Relaxed crystal structures

HfW3N6 (P63/mcm), relaxed in r2SCAN:
{"group": "P6_3/mcm", "cell": {"a": 5.036, "c": 10.731}, "sites": [["Hf", "2b", 0, 0, 0], ["W", "6g", 0.6502, 0, 0.25], ["N", "12k", 0.3192, 0, 0.136]]}

W2MoN3 (P4/mmm), relaxed in r2SCAN:
{"group": "P4/mmm", "cell": {"a": 4.109, "c": 4.077}, "sites": [["Mo", "1c", 0.5, 0.5, 0], ["W", "2e", 0, 0.5, 0.5], ["N", "2f", 0, 0.5, 0], ["N", "1b", 0, 0, 0.5]]}

Re2RuN (P-6m2), relaxed in r2SCAN:
{"group": "P-6m2", "cell": {"a": 2.783, "c": 7.125}, "sites": [["Ru", "1f", "2/3", "1/3", 0.5], ["Re", "2h", "1/3", "2/3", 0.2007], ["N", "1e", "2/3", "1/3", 0]]}

Re5RuN2 (Pmm2), relaxed in r2SCAN:
{"group": "Pmm2", "cell": {"a": 2.795, "b": 7.126, "c": 4.849}, "sites": [["Ru", "1b", 0, 0.5, 0], ["Re", "1d", 0.5, 0.5, 0.507], ["Re", "2g", 0, 0.2001, 0.3346], ["Re", "2h", 0.5, 0.199, 0.8382], ["N", "1a", 0, 0, 0.002], ["N", "1c", 0.5, 0, 0.5032]]}

NbRe2N2 (P63/mmc), relaxed in r2SCAN:
{"group": "P6_3/mmc", "cell": {"a": 2.889, "c": 15.469}, "sites": [["Nb", "2c", "1/3", "2/3", 0.25], ["Re", "4f", "1/3", "2/3", 0.0653], ["N", "4f", "1/3", "2/3", 0.6574]]}

VRe2N2 (P63/mmc), relaxed in r2SCAN:
{"group": "P6_3/mmc", "cell": {"a": 2.807, "c": 15.034}, "sites": [["V", "2c", "1/3", "2/3", 0.25], ["Re", "4f", "1/3", "2/3", 0.0688], ["N", "4f", "1/3", "2/3", 0.6645]]}

TiRe3N2 (P63/mmc), relaxed in r2SCAN:
{"group": "P6_3/mmc", "cell": {"a": 2.815, "c": 19.78}, "sites": [["Ti", "2a", 0, 0, 0], ["N", "4f", "1/3", "2/3", 0.0718], ["Re", "4e", 0, 0, 0.14], ["Re", "2c", "1/3", "2/3", 0.25]]}

Re5CoN2 (Pmm2), relaxed in r2SCAN:
{"group": "Pmm2", "cell": {"a": 2.784, "b": 7.06, "c": 4.791}, "sites": [["Co", "1b", 0, 0.5, 0], ["Re", "1d", 0.5, 0.5, 0.5087], ["Re", "2g", 0, 0.202, 0.3332], ["Re", "2h", 0.5, 0.2038, 0.845], ["N", "1a", 0, 0, 0.0014], ["N", "1c", 0.5, 0, 0.5075]]}

NbV2Re6N6 (P63/mmc), relaxed in r2SCAN:
{"group": "P6_3/mmc", "cell": {"a": 2.835, "c": 45.562}, "sites": [["Nb", "2d", "1/3", "2/3", 0.75], ["V", "4f", "1/3", "2/3", 0.0822], ["Re", "4f", "1/3", "2/3", 0.0225], ["Re", "4f", "1/3", "2/3", 0.1417], ["Re", "4f", "1/3", "2/3", 0.6868], ["N", "4f", "1/3", "2/3", 0.554], ["N", "4f", "1/3", "2/3", 0.6103], ["N", "4f", "1/3", "2/3", 0.2181]]}

Re5RuN2 (Pmc21), relaxed in r2SCAN:
{"group": "Pmc2_1", "cell": {"a": 7.125, "b": 5.596, "c": 4.846}, "sites": [["Ru", "2b", 0.5, 0.1259, 0], ["Re", "2b", 0.5, 0.6278, -0.0035], ["Re", "4c", 0.1997, 0.1233, 0.3322], ["Re", "4c", 0.1994, 0.6251, 0.332], ["N", "2a", 0, 0.1253, 0], ["N", "2a", 0, 0.6259, -0.0016]]}

Re5RuN2 (P2/m), relaxed in r2SCAN:
{"group": "P2/m", "cell": {"a": 4.868, "b": 2.805, "c": 14.187, "beta": 90.02}, "sites": [["Re", "2m", 0.3333, 0, 0.0728], ["Re", "2n", 0.8336, 0.5, 0.0735], ["N", "2m", 0.6681, 0, 0.1754], ["N", "2n", 0.1664, 0.5, 0.1765], ["Re", "2m", 0.3336, 0, 0.2734], ["Re", "2n", 0.8336, 0.5, 0.2743], ["Ru", "2m", 0.6689, 0, 0.4211], ["Re", "2n", 0.1662, 0.5, 0.4212]]}

Re5RuN2 (P2/m), relaxed in r2SCAN:
{"group": "P2/m", "cell": {"a": 4.867, "b": 2.804, "c": 28.375, "beta": 89.99}, "sites": [["Re", "2m", 0.3333, 0, 0.0367], ["Re", "2n", 0.8336, 0.5, 0.0368], ["N", "2m", 0.6665, 0, 0.0872], ["N", "2n", 0.1669, 0.5, 0.0875], ["Re", "2m", 0.3328, 0, 0.1375], ["Re", "2n", 0.8337, 0.5, 0.1375], ["Re", "2m", 0.6669, 0, 0.2107], ["Re", "2n", 0.1659, 0.5, 0.2112], ["N", "2m", 0.3322, 0, 0.262], ["N", "2n", 0.8333, 0.5, 0.2634], ["Re", "2m", 0.6671, 0, 0.3112], ["Re", "2n", 0.1659, 0.5, 0.3116], ["Ru", "2m", 0.3274, 0, 0.385], ["Re", "2n", 0.8393, 0.5, 0.3862], ["Ru", "2m", 0.6719, 0, 0.4622], ["Re", "2n", 0.1651, 0.5, 0.4639]]}

Re2N (P63/mmc), no spin, relaxed in r2SCAN:
{"group": "P6_3/mmc", "cell": {"a": 2.839, "c": 9.808}, "sites": [["Re", "4f", "1/3", "2/3", 0.1054], ["N", "2d", "1/3", "2/3", 0.75]]}
